Relaxed structures: P4/nmm Ta2Se(001) on I4/mcm Mo5Si3(100)

4 cells of Ta2Se(001) on 1 of Mo5Si3(100), with [110] along [001]; the film is strained by +2.8% and +1.2% in the plane and −1.0% along its normal. The learned potential PET-MAD placed the film on the substrate, for up to three pairs of terminations. DFT then relaxed up to 6 Å on each side of the interface, with the rest of the substrate held and the rest of the film rigid, and the same atoms of each slab alone.

The interface (30 Mo, 16 Se, 18 Si and 32 Ta atoms), relaxed in r2SCAN+rVV10:
96
Lattice="4.892 0 0 0 9.6335 0 0 0 46.08" pbc="T T F"
Si 2.435 1.567 6.977
Si 0.001 8.067 6.973
Mo 2.451 4.005 7.68
Mo 0.002 5.633 7.68
Mo 4.887 0.711 8.077
Mo 2.446 8.925 8.08
Si 0.007 3.202 8.452
Si 2.447 6.435 8.455
Mo 2.449 2.172 9.448
Mo 0.001 7.466 9.446
Si 1.222 0.003 10.182
Si 3.668 0.001 10.183
Mo 1.223 4.818 10.156
Mo 3.67 4.818 10.155
Mo 0.001 2.188 10.888
Mo 2.447 7.449 10.889
Si 2.446 3.203 11.786
Si 0 6.433 11.786
Mo 2.446 0.74 12.31
Mo 0 8.894 12.31
Mo 0 4.077 12.813
Mo 2.446 5.556 12.813
Si 0 1.611 13.358
Si 2.446 8.022 13.358
Mo 2.446 2.66 14.23
Mo 0 6.974 14.23
Mo 1.223 0 14.97
Mo 3.669 0 14.97
Si 1.223 4.817 14.97
Si 3.669 4.817 14.97
Mo 0.001 2.664 15.702
Mo 2.447 6.97 15.702
Si 2.446 1.605 16.581
Si 0.001 8.028 16.581
Mo 2.457 4.069 17.122
Mo 0.011 5.565 17.123
Mo 0.003 0.753 17.608
Mo 2.449 8.881 17.608
Si 0 3.223 18.16
Si 2.446 6.411 18.161
Mo 2.427 2.208 19.015
Mo 4.873 7.426 19.015
Si 3.656 0.052 19.791
Mo 1.247 4.818 19.774
Mo 3.693 4.815 19.774
Si 1.21 9.582 19.792
Mo 0.032 2.156 20.448
Mo 2.478 7.479 20.448
Se 3.658 3.626 22.167
Se 1.212 6.011 22.167
Se 1.375 1.186 22.361
Se 3.821 8.451 22.361
Ta 1.264 3.633 23.304
Ta 3.71 6.004 23.304
Ta 3.776 1.25 23.4
Ta 1.33 8.387 23.4
Ta 3.739 3.624 24.995
Ta 1.293 6.012 24.995
Ta 1.288 1.213 25.052
Ta 3.733 8.423 25.052
Ta 3.733 1.206 26.5
Ta 1.287 3.614 26.5
Ta 3.733 6.023 26.5
Ta 1.287 8.431 26.5
Ta 1.286 1.207 28.106
Ta 3.732 3.615 28.106
Ta 1.286 6.024 28.106
Ta 3.732 8.432 28.106
Se 3.731 1.204 29.293
Se 1.285 3.612 29.293
Se 3.731 6.021 29.293
Se 1.285 8.429 29.293
Se 1.287 1.205 32.081
Se 3.733 3.613 32.081
Se 1.287 6.022 32.081
Se 3.733 8.43 32.081
Ta 3.734 1.207 33.268
Ta 1.288 3.615 33.268
Ta 3.734 6.024 33.268
Ta 1.288 8.432 33.268
Ta 1.288 1.206 34.874
Ta 3.734 3.615 34.874
Ta 1.288 6.023 34.874
Ta 3.734 8.431 34.874
Ta 3.733 1.206 36.372
Ta 1.287 3.614 36.372
Ta 3.733 6.023 36.372
Ta 1.287 8.431 36.372
Ta 1.282 1.206 37.957
Ta 3.728 3.614 37.957
Ta 1.282 6.022 37.957
Ta 3.728 8.431 37.957
Se 3.728 1.207 39.133
Se 1.282 3.615 39.133
Se 3.728 6.024 39.133
Se 1.282 8.432 39.133

The strained slab of P4/nmm Ta2Se(001) alone (16 Se and 32 Ta atoms), relaxed in r2SCAN+rVV10:
48
Lattice="4.892 0 0 0 9.6335 0 0 0 30.24" pbc="T T F"
Se 1.285 1.216 6.676
Se 3.731 3.624 6.676
Se 1.284 6.032 6.677
Se 3.731 8.441 6.676
Ta 3.731 1.216 7.855
Ta 1.284 3.624 7.856
Ta 3.73 6.033 7.856
Ta 1.284 8.441 7.856
Ta 1.285 1.215 9.46
Ta 3.731 3.623 9.46
Ta 1.285 6.031 9.46
Ta 3.731 8.44 9.46
Ta 3.731 1.214 10.934
Ta 1.285 3.623 10.934
Ta 3.731 6.031 10.934
Ta 1.285 8.44 10.934
Ta 1.285 1.216 12.54
Ta 3.731 3.624 12.54
Ta 1.285 6.032 12.54
Ta 3.731 8.441 12.54
Se 3.73 1.212 13.727
Se 1.284 3.621 13.727
Se 3.73 6.029 13.727
Se 1.284 8.438 13.727
Se 1.285 1.213 16.515
Se 3.731 3.622 16.515
Se 1.285 6.03 16.515
Se 3.731 8.438 16.515
Ta 3.733 1.215 17.702
Ta 1.286 3.624 17.702
Ta 3.733 6.032 17.702
Ta 1.286 8.441 17.702
Ta 1.286 1.215 19.308
Ta 3.732 3.623 19.308
Ta 1.286 6.032 19.308
Ta 3.732 8.44 19.308
Ta 3.732 1.215 20.806
Ta 1.286 3.623 20.806
Ta 3.732 6.031 20.806
Ta 1.286 8.44 20.806
Ta 1.281 1.214 22.391
Ta 3.727 3.622 22.391
Ta 1.281 6.031 22.391
Ta 3.727 8.439 22.391
Se 3.726 1.215 23.567
Se 1.28 3.624 23.567
Se 3.726 6.032 23.567
Se 1.28 8.44 23.567

The interface (30 Mo, 16 Se, 18 Si and 32 Ta atoms), relaxed in r2SCAN+rVV10:
96
Lattice="4.892 0 0 0 9.6335 0 0 0 46.08" pbc="T T F"
Mo 2.446 4.135 6.503
Mo 0 5.502 6.503
Si 0.005 3.092 7.137
Si 2.452 6.548 7.133
Mo 0.004 7.41 8.149
Mo 2.449 2.23 8.15
Si 1.222 0.003 8.607
Si 3.667 0.002 8.611
Mo 1.224 4.82 8.855
Mo 3.67 4.819 8.855
Mo 4.891 2.15 9.527
Mo 2.447 7.492 9.525
Si 2.447 3.187 10.475
Si 0.002 6.451 10.476
Mo 2.444 0.682 10.92
Mo 0.003 8.952 10.917
Mo 0 4.063 11.482
Mo 2.448 5.572 11.482
Si 0 1.611 12.011
Si 2.446 8.022 12.011
Mo 2.446 2.66 12.883
Mo 0 6.974 12.883
Mo 1.223 0 13.622
Mo 3.669 0 13.622
Si 1.223 4.817 13.622
Si 3.669 4.817 13.622
Mo 0 2.66 14.362
Mo 2.446 6.974 14.362
Si 2.446 1.599 15.227
Si 0 8.034 15.227
Mo 2.449 4.037 15.776
Mo 4.89 5.597 15.776
Mo 4.889 0.697 16.322
Mo 2.449 8.937 16.322
Si 0.004 3.196 16.773
Si 2.443 6.438 16.773
Mo 2.449 2.122 17.701
Mo 4.89 7.513 17.701
Mo 1.224 4.817 18.358
Mo 3.67 4.817 18.375
Si 1.223 0 18.631
Si 3.67 0.001 18.66
Mo 4.886 2.222 19.071
Mo 2.453 7.413 19.071
Si 2.393 3.184 20.009
Si 0.054 6.451 20.008
Mo 4.851 3.994 20.888
Mo 2.489 5.641 20.887
Se 1.224 0.003 22.668
Se 3.668 2.38 22.725
Se 3.672 7.258 22.724
Se 1.224 4.82 22.922
Ta 3.67 0.003 23.897
Ta 1.241 2.362 23.901
Ta 3.67 4.82 23.866
Ta 1.207 7.277 23.901
Ta 1.224 0.002 25.514
Ta 3.679 2.409 25.53
Ta 3.662 7.229 25.53
Ta 1.224 4.819 25.566
Ta 3.67 0.002 27.014
Ta 1.224 2.41 27.014
Ta 3.67 4.819 27.014
Ta 1.224 7.227 27.014
Ta 1.224 0.003 28.621
Ta 3.67 2.411 28.621
Ta 1.224 4.82 28.621
Ta 3.67 7.228 28.621
Se 3.669 0 29.808
Se 1.223 2.408 29.808
Se 3.669 4.817 29.808
Se 1.223 7.225 29.808
Se 1.224 0.001 32.595
Se 3.67 2.409 32.595
Se 1.224 4.818 32.595
Se 3.67 7.226 32.595
Ta 3.671 0.003 33.782
Ta 1.226 2.411 33.782
Ta 3.671 4.82 33.782
Ta 1.226 7.228 33.782
Ta 1.225 0.002 35.388
Ta 3.671 2.411 35.388
Ta 1.225 4.819 35.388
Ta 3.671 7.228 35.388
Ta 3.671 0.002 36.886
Ta 1.225 2.41 36.886
Ta 3.671 4.819 36.886
Ta 1.225 7.227 36.886
Ta 1.22 0.002 38.471
Ta 3.666 2.41 38.471
Ta 1.22 4.818 38.471
Ta 3.666 7.227 38.471
Se 3.665 0.003 39.647
Se 1.219 2.411 39.647
Se 3.665 4.819 39.647
Se 1.219 7.228 39.647

The interface (30 Mo, 16 Se, 18 Si and 32 Ta atoms), relaxed in r2SCAN+rVV10:
96
Lattice="4.892 0 0 0 9.6335 0 0 0 46.08" pbc="T T F"
Mo 2.463 2.57 7.073
Mo 0.019 7.062 7.075
Si 1.227 4.809 7.346
Si 3.674 4.82 7.347
Mo 1.225 0.005 7.7
Mo 3.669 9.629 7.698
Mo 0.005 2.651 8.232
Mo 2.446 6.98 8.232
Si 2.449 1.615 9.266
Si 4.89 8.021 9.265
Mo 2.451 4.139 9.629
Mo 0.004 5.494 9.628
Mo 0.002 0.751 10.23
Mo 2.445 8.885 10.232
Si 0.003 3.202 10.72
Si 2.447 6.433 10.719
Mo 2.447 2.168 11.651
Mo 0 7.466 11.651
Si 1.223 0 12.357
Si 3.669 0 12.357
Mo 1.223 4.817 12.357
Mo 3.669 4.817 12.357
Mo 0 2.157 13.097
Mo 2.446 7.477 13.097
Si 2.446 3.205 13.969
Si 0 6.428 13.969
Mo 2.446 0.74 14.514
Mo 0 8.894 14.514
Mo 0 4.077 15.017
Mo 2.446 5.556 15.017
Si 0 1.612 15.551
Si 2.446 8.022 15.551
Mo 2.445 2.64 16.44
Mo 4.891 6.994 16.44
Si 1.222 4.817 17.147
Si 3.668 4.817 17.147
Mo 1.223 0 17.165
Mo 3.669 0 17.165
Mo 4.891 2.648 17.911
Mo 2.445 6.985 17.911
Si 2.446 1.545 18.873
Si 0 8.088 18.873
Mo 2.444 4.004 19.192
Mo 4.89 5.629 19.192
Mo 0 0.909 19.684
Mo 2.446 8.724 19.685
Si 4.889 3.468 20.399
Si 2.443 6.164 20.399
Se 2.441 3.58 22.242
Se 4.887 6.051 22.242
Se 4.885 1.142 22.319
Se 2.439 8.489 22.319
Ta 4.887 3.628 23.357
Ta 2.441 6.004 23.358
Ta 2.439 1.258 23.504
Ta 4.885 8.374 23.504
Ta 4.886 1.209 25.097
Ta 2.44 3.622 25.074
Ta 4.886 6.008 25.075
Ta 2.44 8.42 25.097
Ta 2.44 1.202 26.566
Ta 4.886 3.61 26.566
Ta 2.44 6.019 26.566
Ta 4.886 8.427 26.566
Ta 4.885 1.203 28.172
Ta 2.439 3.611 28.172
Ta 4.885 6.02 28.172
Ta 2.439 8.428 28.172
Se 2.438 1.2 29.359
Se 4.884 3.608 29.359
Se 2.438 6.017 29.359
Se 4.884 8.425 29.359
Se 4.885 1.201 32.146
Se 2.439 3.609 32.146
Se 4.885 6.018 32.146
Se 2.439 8.426 32.146
Ta 2.441 1.203 33.334
Ta 4.887 3.611 33.334
Ta 2.441 6.02 33.334
Ta 4.887 8.428 33.334
Ta 4.886 1.202 34.94
Ta 2.44 3.611 34.94
Ta 4.886 6.019 34.94
Ta 2.44 8.428 34.94
Ta 2.44 1.202 36.437
Ta 4.886 3.611 36.437
Ta 2.44 6.019 36.437
Ta 4.886 8.427 36.437
Ta 4.881 1.202 38.022
Ta 2.435 3.61 38.022
Ta 4.881 6.018 38.022
Ta 2.435 8.427 38.022
Se 2.435 1.203 39.198
Se 4.881 3.611 39.198
Se 2.435 6.02 39.198
Se 4.881 8.428 39.198
